Relaxed surfaces of Hg3Bi4Sb2 (C2/m)

Miller indices refer to the conventional cell with roughly a = 6.4 Å, b = 18.9 Å, c = 9.2 Å, beta = 91.1°. A slab's termination, or an adsorbate's site, needn't be the most stable one. Unless it was free, the lattice is the bulk crystal's, which may come from another functional.

A (001) slab (16 Bi, 12 Hg and 8 Sb atoms), relaxed in r2SCAN+rVV10 with the first 12 atoms held:
36
Lattice="6.3313 0 0 -3.1657 9.5101 0 0 0 30.031" pbc="T T F"
Bi 1.283 0 13.41
Sb 1.345 3.15 13.433
Sb -1.821 6.36 13.433
Bi 4.506 3.232 13.526
Bi 1.341 6.278 13.526
Bi 4.465 0 13.627
Hg 1.575 0 16.409
Hg 1.579 3.177 16.404
Hg -1.587 6.334 16.404
Hg 4.757 0 16.614
Hg 4.752 3.177 16.619
Hg 1.587 6.334 16.619
Hg 2.898 0 7.165
Hg -0.132 3.429 7.213
Hg 3.033 6.082 7.213
Hg 6.032 0 7.302
Hg 3.095 2.969 7.429
Hg -0.071 6.541 7.429
Bi 1.409 0 10.25
Bi 1.191 3.23 10.377
Bi -1.975 6.28 10.377
Bi 4.399 0 10.468
Sb 4.59 3.151 10.452
Sb 1.424 6.359 10.452
Bi 1.893 0 19.464
Sb 5.113 3.145 19.605
Bi 1.728 3.226 19.554
Bi -1.437 6.284 19.554
Sb 1.947 6.365 19.605
Bi 4.892 0 19.737
Bi 1.687 0 22.552
Sb 1.931 3.155 22.576
Bi 4.838 3.23 22.594
Bi 1.673 6.28 22.594
Sb -1.235 6.355 22.576
Bi 5.059 0 22.846

A (001) slab (32 Bi, 24 Hg and 16 Sb atoms), relaxed in r2SCAN+rVV10 with the first 36 atoms held:
72
Lattice="6.3313 0 0 0 19.0201 0 0 0 33.0226" pbc="T T F"
Bi 1.283 0 13.41
Sb 1.345 3.15 13.433
Sb 4.51 6.36 13.433
Bi 4.449 9.51 13.41
Sb 4.51 12.661 13.433
Sb 1.345 15.87 13.433
Bi 4.506 3.232 13.526
Bi 1.341 6.278 13.526
Bi 1.341 12.743 13.526
Bi 4.506 15.788 13.526
Bi 4.465 0 13.627
Bi 1.3 9.51 13.627
Hg 1.575 0 16.409
Hg 1.579 3.177 16.404
Hg 4.745 6.334 16.404
Hg 4.74 9.51 16.409
Hg 4.745 12.687 16.404
Hg 1.579 15.844 16.404
Hg 4.757 0 16.614
Hg 4.752 3.177 16.619
Hg 1.587 6.334 16.619
Hg 1.591 9.51 16.614
Hg 1.587 12.687 16.619
Hg 4.752 15.844 16.619
Bi 1.866 0 19.396
Bi 5.032 9.51 19.396
Bi 1.825 3.232 19.497
Bi 4.991 6.278 19.497
Bi 4.991 12.743 19.497
Bi 1.825 15.788 19.497
Bi 5.048 0 19.612
Sb 4.987 3.15 19.59
Sb 1.821 6.36 19.59
Bi 1.882 9.51 19.612
Sb 1.821 12.661 19.59
Sb 4.987 15.87 19.59
Hg 5.021 7.864 7.285
Hg 4.255 14.207 7.344
Hg 4.895 4.617 7.406
Hg 1.739 4.747 7.354
Hg 1.819 7.977 7.435
Hg 2.64 11.131 7.388
Hg 1.096 14.066 7.406
Hg 5.723 17.176 7.436
Hg 5.893 1.566 7.481
Bi 4.581 9.5 10.217
Bi 1.392 19.005 10.236
Bi 4.38 0.085 10.449
Bi 1.215 3.298 10.361
Bi 4.349 6.345 10.39
Bi 4.372 12.811 10.362
Bi 1.191 15.869 10.367
Sb 4.609 3.141 10.474
Sb 1.415 6.343 10.483
Bi 1.235 9.602 10.451
Sb 1.443 12.651 10.478
Sb 4.589 15.859 10.499
Sb 1.83 3.183 22.543
Sb 5.008 6.379 22.527
Bi 4.841 9.389 22.523
Sb 1.843 15.889 22.536
Bi 1.683 18.899 22.524
Bi 4.768 3.138 22.621
Bi 1.626 6.174 22.611
Bi 1.601 12.642 22.624
Sb 4.996 12.684 22.551
Bi 4.795 15.679 22.619
Bi 5.004 0.043 22.756
Bi 1.843 9.554 22.753
Hg 0.077 8.151 25.446
Hg 0.138 16.887 25.459
Hg 3.264 17.747 25.5

A (010) slab (16 Bi, 12 Hg and 8 Sb atoms), relaxed in r2SCAN+rVV10:
36
Lattice="6.3313 0 0 0.4222 9.174 0 0 0 30.435" pbc="T T F"
Sb 1.76 2.949 7.044
Sb 4.993 6.225 7.044
Hg 1.575 0.074 7.533
Bi 5.095 2.936 7.462
Bi 1.659 6.238 7.462
Hg 5.179 9.1 7.533
Bi 1.941 2.902 10.016
Bi 4.812 6.272 10.016
Bi 4.997 3.057 10.493
Bi 1.756 6.117 10.493
Hg 4.748 0.048 10.682
Hg 2.006 9.126 10.682
Sb 1.778 3.042 13.492
Sb 4.976 6.132 13.492
Hg 1.585 0.093 13.687
Hg 5.169 9.081 13.687
Bi 5.118 2.958 13.945
Bi 1.636 6.216 13.945
Bi 1.952 2.958 16.49
Bi 4.801 6.216 16.49
Hg 4.751 0.093 16.748
Hg 2.003 9.081 16.748
Sb 4.944 3.042 16.943
Sb 1.81 6.132 16.943
Hg 1.582 0.048 19.753
Hg 5.172 9.126 19.753
Bi 1.831 3.057 19.942
Bi 4.922 6.117 19.942
Bi 5.107 2.902 20.419
Bi 1.646 6.272 20.419
Hg 4.74 0.074 22.902
Hg 2.013 9.1 22.902
Bi 1.929 2.936 22.973
Bi 4.825 6.238 22.973
Sb 4.926 2.949 23.391
Sb 1.828 6.225 23.391

A (110) slab (16 Bi, 12 Hg and 8 Sb atoms), relaxed in r2SCAN+rVV10 with the first 12 atoms held:
36
Lattice="9.1837 0 0 -0.1455 10.0221 0 0 0 25.6331" pbc="T T F"
Bi 6.217 0.546 11.173
Hg 0.03 0.498 11.319
Bi 3.039 0.45 11.465
Bi 6.117 3.599 12.237
Hg 0.035 3.514 12.317
Sb 3.014 3.458 12.402
Sb 6.025 6.564 13.232
Hg 9.004 6.509 13.316
Bi 2.921 6.423 13.396
Bi 6 9.573 14.168
Hg 9.008 9.524 14.314
Bi 2.822 9.476 14.46
Sb 6.226 8.311 7.116
Bi 2.628 8.283 7.276
Hg 8.963 8.423 7.527
Bi 6.134 1.09 8.049
Bi 3.026 1.077 8.345
Hg 9.152 1.62 8.51
Sb 6.17 4.407 9.381
Bi 2.778 4.46 9.599
Hg 8.999 4.61 9.553
Bi 6.067 7.347 9.889
Sb 3.026 7.405 10.032
Hg 0.014 7.585 10.507
Hg 9.025 2.437 15.126
Sb 6.012 2.617 15.601
Bi 2.972 2.675 15.744
Bi 6.26 5.562 16.034
Hg 0.039 5.412 16.08
Sb 2.869 5.615 16.252
Hg -0.114 8.402 17.123
Bi 6.012 8.945 17.288
Bi 2.904 8.932 17.584
Hg 0.075 1.599 18.106
Bi 6.41 1.739 18.357
Sb 2.812 1.711 18.517
